Relaxed structures: amorphous SiO2/HfO2 with an oxide layer of 75% Na and 25% Ba

Each slab has the added oxide between SiO2 below and HfO2 above. Learned potentials melted, quenched and relaxed it. DFT then relaxed only its middle, for up to 12 steps.

A slab (Ba2Hf24Na6O101Si24), relaxed in r2SCAN:
157
Lattice="10.5 0 0 0 10.5 0 0 0 29" pbc="T T F"
O 2.121 7.28 5.449
O 0.8 4.905 5.465
O 0.813 2.128 5.811
O 10.127 7.461 5.82
O 3.674 9.359 5.754
O 4.831 1.484 5.859
O 3.021 3.514 5.926
Si 0.868 6.426 6.033
O 6.137 9.443 6.09
Si 1.425 3.586 6.214
O 0.05 10.174 6.223
Si 4.831 10.38 6.333
Si 3.241 7.932 6.421
Si 4.372 2.923 6.614
O 5.405 4.219 6.599
O 4.287 6.705 6.605
O 6.742 6.724 6.842
Si 9.913 8.779 6.774
Si 0.687 0.964 6.96
O 8.355 8.876 7.004
Si 6.857 8.357 7.086
Si 5.452 5.758 7.212
O 2.126 0.716 7.703
O 1.055 6.288 7.651
O 1.073 3.748 7.789
O 2.691 8.242 7.938
O 4.603 10.493 7.925
O 10.264 1.556 8.184
O 4.023 2.496 8.157
O 0.096 8.623 8.236
Si 1.317 7.613 8.541
Si 3.498 0.993 8.555
O 6.269 8.581 8.571
O 5.309 5.519 8.819
Si 0.381 2.865 8.943
O 9.442 3.319 9.615
Na 8.523 1.013 9.895
O 3.342 0.902 10.134
O 1.388 2.519 10.112
O 1.455 7.346 10.083
Si 6.717 8.537 10.17
Si 5.89 5.578 10.321
O 9.906 5.631 10.35
O 7.268 4.708 10.415
O 8.357 8.78 10.515
O 6.264 7.09 10.72
Si 8.881 4.395 10.76
O 5.876 9.674 10.913
Si 0.632 6.379 11.088
Si 2.44 1.802 11.153
O 4.673 5.059 11.295
O 7.145 1.391 11.601
O 1.82 5.422 11.626
O 3.088 3.114 11.874
Si 9.203 8.522 11.956
Si 6.004 0.362 12.061
Si 3.238 4.744 12.116
O 10.366 7.392 12.086
O 1.623 0.885 12.165
O 9.003 3.933 12.254
Na 5.775 3.103 12.425
O 4.637 1.014 12.525
O 9.952 9.899 12.453
O 7.985 7.928 12.871
Si 0.934 10.344 13.292
O 6.595 10.088 13.437
Ba 8.741 1.799 13.652
O 3.397 5.002 13.661
O 1.863 9.131 13.664
Na 4.008 9.969 14.039
Si 7.279 8.779 14.071
O 0.559 0.867 14.493
Na 6.979 5.481 14.582
Na 2.404 7.056 14.586
O 6.498 3.268 14.671
Ba 2.724 2.748 14.799
O 6.129 7.836 14.76
O 8.521 9.128 15.018
O 4.77 1.513 15.782
Si 6.245 2.215 15.837
O 7.524 1.149 15.908
O 0.575 6.73 16.022
O 8.215 6.529 16.22
Si 5.272 8.009 16.183
O 4.539 9.415 16.169
O 4.221 6.767 16.29
Hf 9.513 7.935 16.268
Na 0.738 0.61 17.195
O 2.568 1.966 17.305
O 6.371 2.633 17.429
Hf 4.04 0.564 17.538
O 6.297 7.828 17.463
O 2.421 4.576 17.562
O 9.224 9.734 17.591
O 9.394 4.609 17.768
Hf 0.689 5.706 17.787
O 2.49 9.826 17.751
Hf 7.714 0.706 17.88
O 5.878 5.13 17.983
Hf 3.934 5.957 18.135
Hf 7.699 6.032 18.146
O 5.971 10.432 18.1
O 9.77 7.191 18.254
O 2.066 6.967 18.532
O 0.589 2.196 19.043
Hf 2.456 3.06 19.023
O 4.308 2.105 19.113
O 8.004 2.115 19.228
Hf 5.909 3.445 19.23
O 4.365 7.474 19.334
Hf 5.954 8.763 19.332
Hf 9.557 3.39 19.392
Hf 2.545 8.738 19.353
Hf 9.336 8.758 19.429
O 7.618 7.455 19.565
O 4.115 4.569 19.721
O 0.698 4.741 19.744
O 7.692 4.651 19.787
O 0.672 9.529 19.828
O 4.191 9.924 19.818
O 7.751 9.986 19.807
O 2.449 3.465 21.451
O 5.946 3.467 21.453
O 9.448 3.462 21.455
O 2.448 8.713 21.467
O 5.947 8.715 21.467
O 9.447 8.711 21.465
O 2.449 0.739 21.654
O 5.951 0.74 21.656
O 9.449 0.734 21.659
O 2.448 5.991 21.651
O 5.953 5.991 21.656
O 9.45 5.989 21.652
Hf 0.699 4.877 21.937
Hf 4.199 4.879 21.937
Hf 7.701 4.877 21.94
Hf 0.7 10.125 21.95
Hf 4.199 10.127 21.95
Hf 7.698 10.125 21.952
Hf 2.45 2.216 23.036
Hf 5.95 2.215 23.037
Hf 9.45 2.211 23.038
Hf 2.449 7.458 23.046
Hf 5.951 7.46 23.048
Hf 9.451 7.457 23.046
O 0.702 3.506 23.407
O 4.196 3.507 23.407
O 7.695 3.504 23.409
O 0.7 8.753 23.422
O 4.198 8.753 23.422
O 7.695 8.751 23.423
O 0.7 1.067 23.468
O 4.2 1.068 23.467
O 7.7 1.066 23.472
O 0.699 6.311 23.467
O 4.199 6.312 23.466
O 7.705 6.311 23.47

A slab (Ba2Hf24Na6O101Si24), relaxed in r2SCAN:
157
Lattice="10.5 0 0 0 10.5 0 0 0 29" pbc="T T F"
O 8.537 1.519 5.489
O 7.627 9.33 5.525
O 7.318 6.586 5.591
O 9.685 7.836 5.721
O 0.241 3.421 5.832
O 8.149 4.062 5.764
O 1.026 5.926 5.995
Si 9.214 2.897 6.148
O 5.529 4.662 6.136
Si 7.677 0.293 6.22
Si 8.112 7.9 6.155
Si 7.079 5.138 6.325
O 2.837 4.144 6.383
Si 1.261 4.443 6.633
Si 0.442 7.311 6.574
O 6.146 0.677 6.653
O 1.574 8.473 6.84
Si 4.309 4.074 7.062
O 4.557 2.524 7.374
O 8.451 0.153 7.638
O 9.367 2.627 7.746
O 7.882 7.853 7.776
O 7.405 5.312 7.917
Si 5.653 1.527 7.973
O 10.353 6.924 8.025
O 3.285 7.091 8.137
Si 2.449 8.462 8.223
O 0.984 4.418 8.253
Si 8.473 1.536 8.506
O 4.376 4.827 8.496
O 7.002 2.208 8.576
O 3.362 9.729 8.571
Si 7.291 6.694 8.765
O 5.745 7.101 8.914
O 2.114 1.819 9.021
Si 4.351 6.326 9.072
O 4.86 1 9.267
Si 3.262 0.665 9.434
Si 1.566 3.374 9.464
Si 0.036 7.535 9.545
O 1.453 8.333 9.488
O 9.122 1.046 9.881
O 9.516 8.745 10.076
O 7.874 6.359 10.18
O 2.877 3.885 10.25
O 0.341 3.582 10.525
O 0.15 6.346 10.613
O 3.853 6.252 10.625
Si 9.608 10.241 10.747
O 3.149 0.367 11.015
Ba 6.916 4 11.164
O 0.633 10.467 11.167
Si 0.239 4.942 11.496
Si 3.249 4.915 11.489
Na 4.631 8.193 11.826
Na 8.668 7.193 12.034
O 8.657 10.332 12.036
Si 1.971 10.466 12.064
O 1.751 5.068 12.188
O 4.431 4.364 12.393
O 9.467 4.86 12.434
O 2.424 9.017 12.624
O 7.379 2.182 12.809
O 6.667 8.11 12.8
Si 8.253 0.926 13.199
O 1.779 1.13 13.199
O 3.453 6.749 13.588
O 9.632 1.638 13.834
Si 2.542 7.993 13.946
Na 5.618 6.447 14.035
Si 7.258 8.747 14.12
Na 8.734 3.724 14.209
O 0.215 9.919 14.155
Si 0.561 0.983 14.307
O 8.814 8.087 14.327
O 7.547 10.389 14.271
O 0.996 7.521 14.357
Si 10.306 8.525 14.853
Ba 3.322 4.334 15.01
O 3.258 8.879 15.097
O 6.305 8.402 15.393
O 5.743 4.968 15.632
O 1.035 1.626 15.687
O 10.29 8.79 16.417
Hf 4.583 8.815 16.57
Na 7.916 9.677 16.585
Na 6.051 2.093 16.896
O 5.731 10.356 17.274
O 9.235 0.857 17.41
O 4.364 3.58 17.482
O 1.761 3.723 17.498
O 4.529 7.032 17.533
Hf 5.778 5.167 17.557
Hf 0.562 1.866 17.659
O 1.93 6.691 17.733
O 3.121 9.662 17.681
O 9.809 3.512 17.87
O 9.914 6.785 18.021
O 7.049 3.714 18.117
Hf 0.802 8.34 18.104
O 7.152 6.466 18.201
Hf 0.586 5.124 18.4
O 0.767 10.377 18.518
O 7.644 9.098 19.023
O 2.128 1.794 19.068
Hf 3.277 3.455 19.07
Hf 9.193 0.026 19.196
Hf 3.39 6.867 19.243
Hf 6.028 10.384 19.24
Hf 8.427 3.204 19.346
O 7.497 1.299 19.446
Hf 8.461 7.085 19.375
Hf 2.747 10.378 19.489
O 4.657 5.192 19.636
O 4.541 1.33 19.707
O 2.145 5.112 19.664
O 2.145 8.412 19.726
O 9.983 1.801 19.811
O 9.44 5.11 19.83
O 9.953 8.605 19.762
O 4.706 8.837 19.769
O 0.988 3.377 21.415
O 6.236 3.382 21.394
O 0.987 6.882 21.418
O 6.234 6.886 21.397
O 0.988 10.384 21.416
O 6.233 10.393 21.393
O 3.706 3.384 21.598
O 8.961 3.379 21.602
O 3.704 6.886 21.594
O 8.961 6.883 21.605
O 3.704 10.385 21.596
O 8.96 10.382 21.6
Hf 4.824 1.635 21.877
Hf 10.079 1.631 21.897
Hf 4.822 5.136 21.878
Hf 10.076 5.131 21.899
Hf 4.821 8.637 21.875
Hf 10.077 8.633 21.899
Hf 2.243 3.382 22.997
Hf 7.484 3.38 22.983
Hf 2.243 6.883 22.997
Hf 7.484 6.884 22.984
Hf 2.243 10.383 22.998
Hf 7.484 10.384 22.982
O 6.191 8.643 23.347
O 0.947 1.635 23.374
O 3.392 1.632 23.414
O 6.191 1.64 23.354
O 8.633 1.63 23.416
O 0.946 5.133 23.374
O 3.39 5.135 23.412
O 6.19 5.137 23.351
O 8.63 5.13 23.415
O 0.947 8.635 23.374
O 3.391 8.633 23.413
O 8.631 8.634 23.417

A slab (Ba2Hf24Na6O101Si24), relaxed in r2SCAN:
157
Lattice="10.5 0 0 0 10.5 0 0 0 28" pbc="T T F"
O 0.289 7.352 5.02
O 8.168 8.371 5.018
O 5.524 9.154 5.15
O 7.539 0.433 5.178
O 8.546 5.795 5.228
O 2.95 8.216 5.225
O 7.878 3.098 5.554
Si 9.219 7.242 5.553
Si 7.068 9.426 5.62
O 3.415 0.221 5.88
O 9.895 1.526 5.947
O 10.325 4.081 5.925
Si 1.636 7.568 5.946
Si 4.06 9.236 5.879
Si 8.732 4.411 6.046
Si 8.265 1.59 6.055
O 1.94 2.366 6.073
Si 0.412 2.685 6.49
O 2.099 6.208 6.719
Si 2.875 1.327 6.924
O 1.203 8.597 7.136
O 9.375 7.399 7.17
O 7.112 9.356 7.252
O 4.313 8.902 7.43
O 7.849 1.303 7.634
O 4.19 2.051 7.57
O 8.316 4.594 7.59
Si 10.303 8.498 7.933
O 9.588 9.929 7.884
O 1.874 0.763 8.114
O 0.317 2.795 8.119
O 5.764 4.244 8.119
O 3.12 4.274 8.144
Si 2.657 5.803 8.194
Si 8.041 10.284 8.219
Si 4.426 3.384 8.473
O 3.954 6.67 8.649
Si 7.228 4.569 8.783
Si 4.437 8.196 8.856
Si 0.949 1.647 9.115
O 1.499 5.939 9.295
O 7.329 6.061 9.438
O 0.162 8.22 9.473
O 5.887 8.174 9.604
O 7.666 10.22 9.747
O 7.536 3.552 10.027
O 10.399 0.84 10.074
O 2.029 2.181 10.135
O 4.347 3.206 10.118
Si 0.622 6.874 10.245
O 3.763 8.928 10.2
O 9.732 6.148 10.548
Si 8.162 6.466 10.754
Si 5.145 8.503 11.074
Si 3.096 2.766 11.175
Si 7.714 9.585 11.219
O 8.085 8.001 11.294
O 9.771 3.609 11.383
Na 5.872 1.706 11.605
Si 8.147 3.774 11.562
O 1.428 7.174 11.616
Si 10.348 0.456 11.668
O 6.155 9.711 11.745
O 2.032 3.856 11.919
O 7.812 5.391 11.931
O 8.787 0.002 12.02
O 0.712 9.647 12.011
O 5.016 7.343 12.108
O 3.783 1.896 12.283
Si 0.505 3.372 12.443
O 0.448 1.691 12.555
O 7.463 2.9 12.681
Na 3.357 5.897 12.784
Si 1.333 8.348 12.763
O 2.749 8.736 13.43
Na 9.252 6.081 13.649
Na 2.541 0.923 13.807
O 0.168 4.079 13.814
O 0.552 7.774 14.075
Na 6.1 4.296 14.373
Ba 5.336 8.208 14.542
Na 8.811 2.907 14.656
O 4.358 5.832 14.852
O 0.827 0.04 15.125
O 8.151 5.011 15.32
Hf 1.933 8.911 15.41
O 3.603 9.993 15.536
Ba 0.537 5.474 16.014
O 2.598 7.257 16.585
O 2.621 4.294 16.683
O 9.224 1.872 16.807
O 5.8 4.401 16.789
Hf 4.128 5.588 16.788
O 5.898 7.022 16.848
O 9.082 6.998 16.884
O 6.038 9.703 16.852
Hf 0.482 0.662 16.983
O 2.403 1.579 17
O 5.901 1.687 16.97
Hf 7.478 5.686 17.007
Hf 4.236 0.463 17.212
O 9.399 9.832 17.305
O 1.502 9.464 17.427
Hf 7.609 0.368 17.489
Hf 2.417 3.144 18.35
O 0.51 4.077 18.258
Hf 5.817 3.136 18.431
O 7.787 4.185 18.366
Hf 2.43 8.047 18.506
Hf 9.215 8.132 18.462
Hf 5.83 8.278 18.45
O 4.047 9.423 18.489
Hf 9.412 2.999 18.553
O 4.127 4.211 18.681
O 0.487 1.549 18.921
O 4.148 1.698 18.916
O 4.109 6.892 18.857
O 7.529 6.915 18.94
O 0.574 7.239 18.916
O 7.511 9.435 18.869
O 7.592 1.683 18.986
O 2.334 2.848 20.601
O 5.83 2.845 20.599
O 9.333 2.843 20.599
O 2.326 8.097 20.595
O 5.833 8.094 20.597
O 9.335 8.094 20.597
O 2.333 0.322 20.792
O 5.832 0.318 20.789
O 9.333 0.318 20.788
O 2.331 5.57 20.79
O 5.833 5.568 20.791
O 9.333 5.565 20.787
Hf 0.583 1.438 21.082
Hf 4.083 1.439 21.083
Hf 7.583 1.436 21.082
Hf 0.581 6.688 21.079
Hf 4.082 6.686 21.079
Hf 7.584 6.685 21.08
Hf 2.332 4.103 22.184
Hf 5.832 4.101 22.182
Hf 9.333 4.101 22.181
Hf 2.331 9.351 22.18
Hf 5.832 9.351 22.179
Hf 9.333 9.35 22.18
O 4.078 8.061 22.546
O 7.584 8.059 22.549
O 0.581 0.001 22.609
O 4.083 0.001 22.609
O 7.582 0 22.608
O 0.583 2.81 22.555
O 4.083 2.811 22.556
O 7.582 2.809 22.551
O 0.58 5.252 22.608
O 4.082 5.253 22.609
O 7.584 5.252 22.609
O 0.582 8.059 22.553

A slab (Ba2Hf24Na6O101Si24), relaxed in r2SCAN:
157
Lattice="10.5 0 0 0 10.5 0 0 0 29" pbc="T T F"
O 8.62 4.161 5.42
O 5.714 4.137 5.612
O 0.747 5.16 5.577
O 2.702 7.331 5.705
O 5.277 7.773 5.891
O 3.892 2.138 6.039
O 7.341 6.293 6.029
Si 7.195 4.681 6.09
Si 10.064 4.243 6.239
O 3.81 9.864 6.217
O 3.202 4.806 6.328
Si 2.022 5.938 6.294
Si 4.367 3.67 6.462
Si 3.845 8.242 6.459
O 0.061 2.708 6.588
Si 6.628 7.547 6.745
O 7.486 8.92 6.677
O 9.301 0.423 6.858
Si 3.911 0.792 6.997
Si 8.727 9.537 7.509
O 7.202 4.192 7.628
O 9.757 8.275 7.591
Si 9.943 1.676 7.712
O 9.688 4.899 7.69
O 1.394 6.51 7.677
O 2.667 0.768 8.008
O 5.21 1.019 7.993
O 4.679 3.568 8.052
O 3.847 7.892 8.063
O 6.277 7.185 8.312
Si 0.535 7.675 8.397
Si 8.517 4.153 8.547
O 1.433 8.998 8.641
O 8.979 2.593 8.664
O 0.371 0.977 8.844
Si 1.675 0.043 9.045
Si 5.148 2.332 8.98
O 8.257 10.079 8.959
Si 4.896 7.31 9.17
O 6.566 2.673 9.735
O 8.214 5.032 9.836
O 4.426 5.906 9.829
O 0.093 7.053 9.825
O 4.116 2.055 10.122
Na 4.991 0.02 10.274
O 4.991 8.343 10.42
O 2.34 0.05 10.505
Na 1.953 2.908 10.546
Si 8.436 10.059 10.603
O 1.988 5.403 10.72
O 9.898 10.36 11.143
O 7.425 0.736 11.195
Si 3.541 5.539 11.16
Si 0.656 6.315 11.175
O 7.895 8.653 11.237
Si 6.991 2.32 11.253
Si 8.478 4.955 11.419
O 10.053 5.163 11.657
O 7.981 3.461 11.843
O 0.392 2.249 11.886
O 3.953 4.149 11.854
Si 4.574 8.167 12.017
Si 2.618 0.153 12.107
O 7.649 6.156 12.155
O 3.801 6.776 12.186
Si 10.414 0.869 12.435
O 5.806 2.231 12.362
O 0.967 7.178 12.424
O 3.802 9.535 12.376
O 3.25 1.571 12.518
Si 7.534 7.738 12.554
Si 4.298 2.786 12.683
O 5.947 8.139 12.868
O 1.271 10.445 12.915
O 9.382 0.668 13.629
Na 0.185 8.714 13.717
O 8.296 8.183 13.881
Na 0.474 5.46 13.966
Ba 7.119 0.201 14.248
O 4.273 3.117 14.249
O 10.357 7.12 15.413
O 2.561 8.804 15.357
Na 4.679 7.757 15.763
Hf 5.088 2.998 16.039
O 6.764 6.911 16.009
Hf 8.499 7.788 16.038
O 3.159 6.083 16.092
O 5.798 1.19 16.237
O 6.4 4.313 16.201
Hf 1.628 7.478 16.331
O 7.879 9.593 16.614
Ba 2.71 0.329 16.9
Na 9.767 0.125 17.468
O 3.908 3.49 17.534
O 1.13 5.271 17.512
O 0.69 8.899 17.464
Hf 6.8 5.651 17.602
O 4.848 9.404 17.611
O 8.601 6.666 17.725
O 0.777 1.678 17.872
Hf 6.582 0.091 18.033
O 8.271 4.204 17.979
Hf 3.133 5.454 17.978
O 5.088 6.478 18.423
O 2.624 7.391 18.412
Hf 10 5.297 18.544
O 8.251 1.138 18.617
O 5.886 1.836 18.863
Hf 4.559 8.367 19.27
Hf 7.846 2.891 19.403
Hf 1.044 8.457 19.408
Hf 4.313 2.872 19.537
O 2.81 1.637 19.637
O 10.468 6.802 19.642
Hf 0.813 1.675 19.734
O 6.238 9.507 19.744
O 9.95 3.634 19.805
O 6.312 4.22 19.803
O 3.107 4.515 19.843
O 10.47 10.176 19.829
O 2.904 9.391 19.885
O 1.183 3.065 21.529
O 4.681 3.07 21.527
O 8.19 3.065 21.529
O 1.186 8.314 21.537
O 4.685 8.318 21.535
O 8.194 8.313 21.538
O 1.182 0.342 21.732
O 4.684 0.344 21.727
O 8.186 0.34 21.731
O 1.185 5.592 21.73
O 4.686 5.596 21.722
O 8.187 5.593 21.727
Hf 2.935 4.482 22.011
Hf 6.435 4.483 22.01
Hf 9.936 4.48 22.015
Hf 2.932 9.73 22.02
Hf 6.434 9.731 22.019
Hf 9.936 9.728 22.023
Hf 1.183 1.819 23.117
Hf 4.683 1.82 23.111
Hf 8.184 1.817 23.115
Hf 1.186 7.065 23.122
Hf 4.687 7.066 23.117
Hf 8.189 7.064 23.12
O 2.934 0.674 23.542
O 6.432 0.673 23.54
O 9.932 0.671 23.545
O 2.932 3.115 23.486
O 6.432 3.113 23.481
O 9.933 3.113 23.491
O 2.939 5.919 23.539
O 6.436 5.92 23.538
O 9.935 5.918 23.543
O 2.934 8.362 23.493
O 6.437 8.362 23.491
O 9.939 8.36 23.5

A slab (Ba2Hf24Na6O101Si24), relaxed in r2SCAN:
157
Lattice="10.5 0 0 0 10.5 0 0 0 28" pbc="T T F"
O 6.755 5.609 5.144
O 3.919 6.022 5.135
O 9.316 6.219 5.152
O 10.026 8.776 5.151
O 8.464 3.611 5.319
O 1.366 6.71 5.317
O 8.96 0.891 5.533
Si 8.218 5.173 5.718
Si 10.4 7.28 5.719
O 2.693 2.35 5.831
Si 5.292 5.45 5.818
O 5.055 3.831 5.885
O 0.951 0.298 5.999
Si 9.948 10.167 6.001
Si 8.991 2.382 6.238
Si 2.692 6.386 6.169
O 4.995 1.237 6.526
Si 4.161 2.634 6.503
O 0.071 2.704 6.51
Si 1.38 1.749 6.597
O 3.12 7.67 7.063
O 5.299 9.043 7.137
O 5.401 6.365 7.185
O 2.547 5.173 7.262
O 8.339 5.241 7.337
O 10.437 7.407 7.349
O 9.418 9.768 7.499
O 8.08 2.36 7.592
Si 5.199 0.071 7.652
Si 4.609 7.704 7.72
O 3.86 3.095 8.025
O 1.715 1.569 8.16
Si 9.597 8.398 8.349
O 6.625 0.3 8.36
O 3.906 0.121 8.63
Si 3.162 4.442 8.59
O 8.208 7.57 8.618
Si 8.342 5.941 8.778
Si 7.499 1.571 8.91
Si 2.673 0.893 9.283
O 4.781 7.591 9.318
O 6.871 5.59 9.383
O 4.326 5.119 9.484
O 1.926 4.425 9.656
O 8.714 1.092 9.826
O 6.378 2.424 9.81
O 9.468 5.421 9.781
O 10.274 8.623 9.807
Si 5.467 6.18 9.885
Na 2.168 7.871 9.929
O 3.137 2.112 10.204
O 2.181 10.216 10.295
O 8.778 3.145 11.052
Si 9.31 4.612 11.22
Si 1.875 4.884 11.242
Si 6.224 2.518 11.431
O 5.739 6.483 11.444
Si 9.844 8.967 11.408
Si 8.826 1.357 11.51
O 2.392 6.34 11.537
O 8.729 10.06 11.669
Si 3.24 2.246 11.788
O 0.341 4.67 11.831
O 6.089 4.016 12.022
Si 2.181 10.084 11.968
O 7.244 1.489 12.11
O 4.795 1.963 12.144
O 2.747 3.755 12.146
O 0.77 9.328 12.105
O 8.243 5.43 12.157
O 9.406 7.661 12.244
Si 6.653 5.497 12.435
O 2.273 1.151 12.456
O 9.947 1.528 12.62
O 3.213 9.244 12.82
Na 4.146 7.204 13.069
Na 1.181 7.199 13.27
Na 0.838 2.907 13.424
Na 6.103 0.6 13.828
O 6.17 5.957 13.867
Hf 8.674 8.061 14.102
Na 9.23 0.759 14.596
Ba 4.638 3.977 14.559
O 10.198 8.932 14.698
O 7.351 9.435 14.808
O 2.549 2.397 14.888
O 2.81 6.269 15.006
O 7.047 2.377 15.081
O 8.505 6.487 15.284
Ba 1.989 9.672 15.575
O 0.387 1.169 16.474
Hf 1.88 2.618 16.625
O 0.704 4.381 16.643
O 5.668 0.665 16.702
Hf 2.101 5.925 16.728
O 5.874 7.738 16.683
Hf 7.363 6.286 16.823
O 0.97 7.582 16.824
Hf 7 9.534 16.757
Hf 7.048 2.325 16.937
O 6.289 4.445 16.855
O 3.377 4.061 17.028
O 8.231 0.539 17.303
O 8.364 8.224 17.436
O 2.948 1.415 17.732
O 8.76 2.89 17.92
O 3.572 9.328 17.86
O 8.827 5.865 18.104
O 3.558 6.257 18.139
Hf 9.988 0.974 18.204
Hf 4.521 0.578 18.346
Hf 10.077 4.333 18.348
Hf 4.846 4.495 18.304
Hf 10.135 7.713 18.252
Hf 4.733 7.839 18.364
O 5.659 2.555 18.682
O 0.273 9.624 18.712
O 0.705 2.591 18.811
O 6.045 6.121 18.829
O 6.028 9.517 18.81
O 0.784 6.01 18.86
O 10.006 0.824 20.448
O 10.009 4.325 20.45
O 4.756 0.818 20.451
O 4.76 4.319 20.451
O 4.761 7.824 20.454
O 10.013 7.817 20.451
O 2.031 0.818 20.644
O 7.28 0.82 20.648
O 2.034 4.319 20.646
O 7.284 4.32 20.645
O 2.039 7.818 20.645
O 7.287 7.817 20.647
Hf 0.917 2.569 20.932
Hf 6.166 2.57 20.935
Hf 0.919 6.07 20.935
Hf 6.17 6.069 20.935
Hf 0.919 9.567 20.931
Hf 6.167 9.568 20.936
Hf 3.502 0.817 22.033
Hf 8.751 0.819 22.033
Hf 3.502 4.316 22.035
Hf 8.754 4.319 22.034
Hf 3.505 7.818 22.036
Hf 8.756 7.818 22.035
O 4.793 2.568 22.403
O 10.044 2.571 22.401
O 4.796 6.066 22.404
O 10.047 6.069 22.407
O 4.796 9.57 22.409
O 10.046 9.571 22.399
O 2.353 2.566 22.461
O 7.603 2.571 22.462
O 2.355 6.069 22.465
O 7.606 6.068 22.464
O 2.354 9.567 22.46
O 7.605 9.567 22.461

A slab (Ba2Hf24Na6O101Si24), relaxed in r2SCAN:
157
Lattice="10.5 0 0 0 10.5 0 0 0 29" pbc="T T F"
O 10.09 9.16 5.491
O 9.346 1.275 5.575
O 10.116 6.56 5.56
O 9.196 4.045 5.707
O 2.081 8.043 5.8
Si 0.441 7.893 6.072
O 7.469 5.895 6.241
Si 9.2 10.285 6.267
Si 9.087 5.543 6.352
O 4.703 9.292 6.391
O 7.614 9.796 6.363
Si 9.341 2.633 6.496
O 4.55 5.86 6.547
O 5.853 1.203 6.557
Si 3.198 8.731 6.872
Si 6.062 10.117 6.902
O 5.995 3.833 7.018
Si 6.083 5.442 7.014
O 0.166 2.857 7.398
Si 6.465 2.39 7.5
O 8.076 2.392 7.475
O 2.293 9.936 7.467
Si 3.392 6.002 7.749
O 0.282 7.858 7.714
O 10.027 10.475 7.672
O 1.754 5.787 7.815
O 9.614 5.577 7.928
Na 8.135 7.946 7.891
O 3.493 7.612 8.025
Si 1.002 10.329 8.366
O 6.267 6.156 8.457
Si 0.398 6.431 8.524
O 6.15 9.936 8.519
O 3.85 4.76 8.718
O 1.461 1.271 8.948
Si 0.568 2.601 8.94
O 6.029 2.026 9.018
O 1.468 3.758 9.596
Si 6.233 0.569 9.749
O 0.917 9.42 9.748
O 9.704 2.409 9.767
Si 3.068 4.094 10.027
Si 6.518 6.864 9.959
O 7.806 7.776 9.952
O 0.304 6.322 10.07
O 5.193 7.73 10.36
O 7.665 0.843 10.507
O 3.707 2.807 10.627
O 5.198 10.4 10.804
Si 8.674 2.114 10.996
O 3.005 5.411 11.023
O 6.569 5.62 10.987
O 7.822 3.472 11.28
O 3.057 8.86 11.349
Si 4.696 8.902 11.322
Si 1.423 9.166 11.304
Na 8.72 9.282 11.341
Si 0.012 6.397 11.662
Na 1.369 2.02 11.898
O 0.41 7.971 11.89
Si 7.641 4.955 12.009
O 9.009 5.921 12.023
Na 5.291 3.278 12.063
O 9.494 1.669 12.258
O 1.198 10.302 12.376
O 0.955 5.48 12.574
Si 2.62 5.462 12.616
O 5.276 8.766 12.849
O 2.98 3.909 13.053
O 7.891 9.448 13.379
O 7.009 4.841 13.451
O 3.232 6.58 13.53
O 4.432 1.891 13.986
Si 6.479 9.084 13.986
O 1.816 1.779 14.213
Si 3.021 2.809 14.232
Ba 2.872 9.828 14.206
Ba 9.412 0.735 14.447
Na 8.232 6.194 14.741
O 5.772 10.36 14.759
Na 4.866 5.583 14.867
O 6.627 7.935 15.145
Si 5.436 1.382 15.187
O 6.761 2.26 15.38
O 3.375 3.634 15.547
O 4.643 1.331 16.629
O 4.958 6.728 17.023
O 8.745 6.899 16.979
O 1.661 9.383 17.048
O 8.865 1.634 17.052
O 1.568 1.66 17.143
O 8.734 4.161 17.108
O 1.63 6.915 17.142
O 8.706 9.398 17.054
Hf 6.852 8.081 17.228
O 5.058 9.241 17.21
Hf 7.101 2.933 17.282
O 5.271 3.904 17.301
O 1.516 4.138 17.291
Hf 3.286 2.913 17.401
Hf 10.399 8.069 17.528
Hf 3.38 7.973 17.597
Hf 10.438 2.832 17.658
O 6.795 1.368 18.527
Hf 5.091 0.202 18.593
Hf 8.63 0.226 18.589
Hf 1.662 0.256 18.624
Hf 5.166 5.421 18.633
Hf 8.626 5.539 18.631
Hf 1.621 5.528 18.697
O 6.875 6.654 18.701
O 3.436 1.366 18.857
O 10.398 1.371 19.04
O 3.394 6.627 19.03
O 10.363 6.676 18.962
O 6.926 9.379 19.016
O 3.382 4.142 19.077
O 7.009 4.147 19.104
O 3.341 9.348 19.119
O 10.394 9.365 19.071
O 10.33 4.159 19.177
O 1.639 0.031 20.776
O 5.15 0.026 20.78
O 8.65 0.03 20.777
O 1.634 5.279 20.773
O 5.149 5.275 20.774
O 8.638 5.281 20.776
O 5.142 2.749 20.964
O 1.639 2.755 20.966
O 8.64 2.754 20.968
O 1.645 8.005 20.962
O 5.147 8.002 20.968
O 8.646 8.004 20.973
Hf 3.391 3.869 21.254
Hf 6.891 3.872 21.259
Hf 10.388 3.873 21.257
Hf 3.395 9.121 21.259
Hf 6.898 9.121 21.262
Hf 10.395 9.125 21.259
Hf 1.64 1.288 22.358
Hf 5.143 1.288 22.359
Hf 8.642 1.288 22.359
Hf 1.641 6.538 22.353
Hf 5.144 6.535 22.356
Hf 8.644 6.535 22.36
O 3.392 5.246 22.718
O 6.893 5.246 22.732
O 10.389 5.247 22.728
O 3.392 10.496 22.726
O 6.899 10.497 22.731
O 10.395 10.497 22.733
O 3.391 2.437 22.784
O 6.888 2.439 22.788
O 10.39 2.439 22.786
O 3.392 7.685 22.784
O 6.892 7.687 22.79
O 10.398 7.688 22.786
